Relaxed crystal structures

Na3VO2(HIO6)·5H2O (P-1), relaxed in r2SCAN+rVV10:
{"group": "P-1", "cell": {"a": 6.049, "b": 8.719, "c": 11.277, "alpha": 70.55, "beta": 84.98, "gamma": 82.33}, "sites": [["Na", "2i", 0.0854, 0.2337, 0.4229], ["Na", "2i", 0.093, 0.4724, 0.8523], ["Na", "2i", 0.1829, 0.0798, 0.1546], ["V", "2i", 0.4432, 0.8135, 0.4657], ["H", "2i", 0.0714, 0.8188, 0.065], ["H", "2i", 0.0886, 0.4318, 0.6134], ["H", "2i", 0.1598, 0.5774, 0.3621], ["H", "2i", 0.1691, 0.1299, 0.9006], ["H", "2i", 0.1971, 0.1453, 0.6993], ["H", "2i", 0.3165, 0.5996, 0.9871], ["H", "2i", 0.3532, 0.4162, 0.0755], ["H", "2i", 0.3979, 0.8483, 0.0059], ["H", "2i", 0.4084, 0.7541, 0.1493], ["H", "2i", 0.4122, 0.3771, 0.6792], ["H", "2i", 0.4915, 0.5218, 0.7118], ["I", "2i", 0.3461, 0.8674, 0.72], ["O", "2i", 0.0397, 0.5273, 0.3427], ["O", "2i", 0.0833, 0.1917, 0.9498], ["O", "2i", 0.1036, 0.7554, 0.7567], ["O", "2i", 0.1656, 0.0427, 0.7679], ["O", "2i", 0.2402, 0.504, 0.0331], ["O", "2i", 0.2411, 0.7137, 0.4576], ["O", "2i", 0.2752, 0.9763, 0.5496], ["O", "2i", 0.3387, 0.8547, 0.0879], ["O", "2i", 0.3194, 0.2846, 0.5771], ["O", "2i", 0.4129, -0.0056, 0.3198], ["O", "2i", 0.467, 0.7721, 0.8742], ["O", "2i", 0.4448, 0.4114, 0.7497], ["O", "2i", 0.4738, 0.274, 0.3559]]}

Na3VO4·3H2O (R3), relaxed in r2SCAN+rVV10:
{"group": "R3", "cell": {"a": 8.376, "c": 7.676}, "sites": [["V", "3a", 0, 0, 0.245], ["O", "3a", 0, 0, 0.0242], ["O", "9b", 0.2183, 0.1359, 0.3298], ["O", "9b", 0.4348, 0.1246, 0.9718], ["Na", "9b", 0.2327, 0.2131, 0.8324], ["H", "9b", 0.3394, 0.993, 0.9813], ["H", "9b", 0.5006, 0.1294, 0.8624]]}

VO(OH) (Cmc21), relaxed in r2SCAN+rVV10:
{"group": "Cmc2_1", "cell": {"a": 3.017, "b": 12.309, "c": 3.905}, "sites": [["V", "4a", 0, 0.6801, 0.25], ["O", "4a", 0, 0.2936, 0.2464], ["O", "4a", 0, 0.0725, 0.2439], ["H", "4a", 0, 0.0169, 0.4284]]}

VO(OH)2 (Imm2), relaxed in r2SCAN+rVV10:
{"group": "Imm2", "cell": {"a": 8.701, "b": 5.937, "c": 3.85}, "sites": [["V", "2a", 0, 0, 0.09], ["V", "2b", 0, 0.5, 0.9223], ["O", "2a", 0, 0, 0.5105], ["O", "2b", 0, 0.5, 0.5001], ["O", "8e", 0.1497, 0.25, 0.0011], ["H", "8e", 0.2266, 0.2651, 0.1931]]}

Ga3V(OH)12 (P1), relaxed in r2SCAN+rVV10:
{"group": "P1", "cell": {"a": 4.949, "b": 4.984, "c": 9.503, "alpha": 93.82, "beta": 102.47, "gamma": 117.06}, "sites": [["Ga", "1a", 0, 0, 0], ["Ga", "1a", 0.0001, 0.5052, 0.504], ["Ga", "1a", 0.4919, 0.2434, 0.7519], ["V", "1a", 0.4872, 0.742, 0.2499], ["O", "1a", 0.1105, 0.7333, 0.1166], ["O", "1a", 0.1142, 0.2466, 0.6241], ["O", "1a", 0.2221, 0.4589, 0.3602], ["O", "1a", 0.226, 0.956, 0.8587], ["O", "1a", 0.3948, 0.3622, 0.1084], ["O", "1a", 0.396, 0.8779, 0.61], ["O", "1a", 0.5944, 0.6178, 0.8876], ["O", "1a", 0.5981, 0.1309, 0.3919], ["O", "1a", 0.762, 0.5395, 0.6395], ["O", "1a", 0.7648, 0.0356, 0.1371], ["O", "1a", 0.873, 0.2531, 0.8722], ["O", "1a", 0.8774, 0.7588, 0.3739], ["H", "1a", 0.0348, 0.0661, 0.5483], ["H", "1a", 0.0411, 0.5617, 0.0364], ["H", "1a", 0.0521, 0.7929, 0.7782], ["H", "1a", 0.055, 0.2824, 0.2831], ["H", "1a", 0.4486, 0.6997, 0.862], ["H", "1a", 0.4541, 0.2147, 0.3679], ["H", "1a", 0.4787, 0.9724, 0.5291], ["H", "1a", 0.4799, 0.4579, 0.0289], ["H", "1a", 0.6514, 0.657, 0.6142], ["H", "1a", 0.6669, 0.1661, 0.1162], ["H", "1a", 0.9741, 0.7417, 0.2969], ["H", "1a", 0.9781, 0.2549, 0.796]]}

Ga(OH)3 (Cc), no spin, relaxed in r2SCAN+rVV10:
{"group": "Cc", "cell": {"a": 8.439, "b": 5.179, "c": 5.181, "beta": 119.06}, "sites": [["Ga", "4a", 0, 0.2453, 0], ["O", "4a", 0.0653, 0.0846, 0.7174], ["O", "4a", 0.2461, 0.3802, 0.2434], ["O", "4a", 0.4318, 0.0837, 0.7726], ["H", "4a", 0.02, 0.2134, 0.5556], ["H", "4a", 0.2594, 0.4721, 0.0905], ["H", "4a", 0.3046, 0.1007, 0.7206]]}

Al3V(OH)12 (P1), relaxed in r2SCAN+rVV10:
{"group": "P1", "cell": {"a": 4.916, "b": 4.921, "c": 9.291, "alpha": 93.36, "beta": 102.99, "gamma": 117.58}, "sites": [["Al", "1a", 0, 0, 0], ["Al", "1a", 0.0081, 0.4996, 0.5089], ["Al", "1a", 0.4953, 0.2398, 0.7553], ["V", "1a", 0.4966, 0.7402, 0.2549], ["O", "1a", 0.1093, 0.7493, 0.1203], ["O", "1a", 0.1311, 0.2533, 0.6282], ["O", "1a", 0.2201, 0.452, 0.3696], ["O", "1a", 0.2277, 0.9722, 0.8628], ["O", "1a", 0.3791, 0.3674, 0.1069], ["O", "1a", 0.3845, 0.8746, 0.6165], ["O", "1a", 0.6096, 0.6145, 0.8853], ["O", "1a", 0.6136, 0.1314, 0.3941], ["O", "1a", 0.7662, 0.5177, 0.6401], ["O", "1a", 0.7726, 0.0348, 0.1322], ["O", "1a", 0.8613, 0.2365, 0.8724], ["O", "1a", 0.8814, 0.743, 0.3814], ["H", "1a", 0.0435, 0.0657, 0.5523], ["H", "1a", 0.035, 0.5648, 0.0446], ["H", "1a", 0.0601, 0.7931, 0.7838], ["H", "1a", 0.0479, 0.2874, 0.2848], ["H", "1a", 0.4606, 0.6925, 0.8552], ["H", "1a", 0.4566, 0.2034, 0.3761], ["H", "1a", 0.484, 0.964, 0.5375], ["H", "1a", 0.4864, 0.4632, 0.0308], ["H", "1a", 0.6574, 0.6366, 0.6113], ["H", "1a", 0.654, 0.1443, 0.1021], ["H", "1a", 0.988, 0.7525, 0.3033], ["H", "1a", 0.9744, 0.2503, 0.7968]]}

Al3V(OH)12 (P1), relaxed in r2SCAN:
{"group": "P1", "cell": {"a": 4.981, "b": 4.981, "c": 9.312, "alpha": 92.96, "beta": 103.34, "gamma": 118.1}, "sites": [["Al", "1a", 0, 0, 0], ["Al", "1a", 0.0076, 0.4985, 0.5088], ["Al", "1a", 0.4951, 0.2391, 0.7553], ["V", "1a", 0.4965, 0.7395, 0.2548], ["O", "1a", 0.1134, 0.754, 0.1205], ["O", "1a", 0.1354, 0.2567, 0.6277], ["O", "1a", 0.2174, 0.457, 0.3695], ["O", "1a", 0.2265, 0.9785, 0.8631], ["O", "1a", 0.3722, 0.37, 0.1062], ["O", "1a", 0.377, 0.8748, 0.6169], ["O", "1a", 0.6147, 0.6128, 0.8842], ["O", "1a", 0.6176, 0.1282, 0.3939], ["O", "1a", 0.7667, 0.5113, 0.6393], ["O", "1a", 0.7722, 0.0289, 0.1309], ["O", "1a", 0.8558, 0.2306, 0.8716], ["O", "1a", 0.8759, 0.7367, 0.3803], ["H", "1a", 0.0457, 0.0697, 0.5529], ["H", "1a", 0.035, 0.5686, 0.0465], ["H", "1a", 0.0627, 0.7968, 0.7859], ["H", "1a", 0.0473, 0.2918, 0.2856], ["H", "1a", 0.4703, 0.6891, 0.8473], ["H", "1a", 0.4608, 0.1954, 0.3729], ["H", "1a", 0.4822, 0.9615, 0.54], ["H", "1a", 0.4828, 0.4632, 0.0317], ["H", "1a", 0.6555, 0.622, 0.6051], ["H", "1a", 0.6476, 0.1257, 0.0938], ["H", "1a", 0.982, 0.748, 0.3029], ["H", "1a", 0.9703, 0.2489, 0.7974]]}

Al(OH)3 (R3c), no spin, relaxed in r2SCAN+rVV10:
{"group": "R3c", "cell": {"a": 5.021, "c": 12.982}, "sites": [["Al", "6a", 0, 0, 0], ["O", "18b", 0.3771, 0.9989, 0.2533], ["H", "18b", 0.2093, 0.8862, 0.3019]]}

Al3V(OH)12 (P1), relaxed in r2SCAN+rVV10:
{"group": "P1", "cell": {"a": 5.082, "b": 5.168, "c": 7.281, "alpha": 90.38, "beta": 89.72, "gamma": 89.78}, "sites": [["V", "1a", 0.5, 0, 0], ["Al", "1a", -0.0033, 0.5045, -0.0038], ["Al", "1a", 0.4901, 0.0012, 0.4986], ["Al", "1a", -0.0081, 0.5035, 0.4981], ["O", "1a", 0.6798, 0.3417, 0.0658], ["O", "1a", 0.6607, 0.32, 0.4395], ["O", "1a", 0.3118, 0.6876, 0.5626], ["O", "1a", 0.3206, 0.6623, 0.9325], ["O", "1a", 0.1576, 0.1841, 0.9327], ["O", "1a", 0.1604, 0.1849, 0.5539], ["O", "1a", 0.8124, 0.8168, 0.4359], ["O", "1a", 0.8417, 0.826, 0.055], ["O", "1a", 0.113, 0.4722, 0.2493], ["O", "1a", 0.3749, 0.9552, 0.254], ["O", "1a", 0.8731, 0.5357, 0.7463], ["O", "1a", 0.61, 0.0459, 0.7415], ["H", "1a", 0.6711, 0.3492, 0.201], ["H", "1a", 0.5328, 0.4555, 0.4756], ["H", "1a", 0.3204, 0.6696, 0.698], ["H", "1a", 0.4536, 0.5348, 0.9735], ["H", "1a", 0.1533, 0.1685, 0.7974], ["H", "1a", 0.0324, 0.05, 0.5201], ["H", "1a", 0.8266, 0.8322, 0.3016], ["H", "1a", 0.9666, 0.965, 0.0193], ["H", "1a", 0.2174, 0.3145, 0.2517], ["H", "1a", 0.2804, 0.7901, 0.2494], ["H", "1a", 0.7695, 0.694, 0.7497], ["H", "1a", 0.7044, 0.2106, 0.7403]]}

Al3V(OH)12 (R-3), relaxed in r2SCAN+rVV10:
{"group": "R-3", "cell": {"a": 10.37, "c": 6.281}, "sites": [["V", "3b", 0, 0, 0.5], ["Al", "9d", 0.5, 0, 0.5], ["O", "18f", 0.1666, 0.1462, 0.313], ["O", "18f", 0.0462, 0.2723, 0.0832], ["H", "18f", 0.118, 0.1879, 0.2219], ["H", "18f", 0.0875, 0.3607, 0.1755]]}
